Relaxed structures: F-43m AlSb(110) on F-43m InAs(110)

1 cell of AlSb(110) on 1 of InAs(110), with [1-10] along [1-10]; the film is strained by −1.3% and −1.3% in the plane and +0.9% along its normal. The learned potential PET-MAD placed the film on the substrate, for up to three pairs of terminations. DFT then relaxed up to 6 Å on each side of the interface, with the rest of the substrate held and the rest of the film rigid, and the same atoms of each slab alone.

The strained slab of F-43m AlSb(110) alone (11 Al and 11 Sb atoms), relaxed in r2SCAN+rVV10:
22
Lattice="4.3047 0 0 0 6.0877 0 0 0 35.84" pbc="T T F"
Sb 4.253 4.584 6.662
Al 2.098 3.331 7.49
Al 4.262 5.846 9.021
Sb 2.11 1.314 9.174
Al 2.107 2.854 11.35
Sb 4.261 4.402 11.297
Sb 2.108 1.329 13.518
Al 4.263 5.873 13.519
Al 2.111 2.829 15.719
Sb 4.26 4.373 15.719
Sb 2.108 1.329 17.919
Al 4.263 5.873 17.919
Al 2.111 2.829 20.119
Sb 4.26 4.373 20.119
Sb 2.108 1.329 22.319
Al 4.263 5.873 22.319
Al 2.112 2.853 24.49
Sb 4.264 4.403 24.543
Sb 2.112 1.315 26.664
Al 4.266 5.843 26.818
Al 2.107 3.324 28.358
Sb 4.26 4.583 29.178
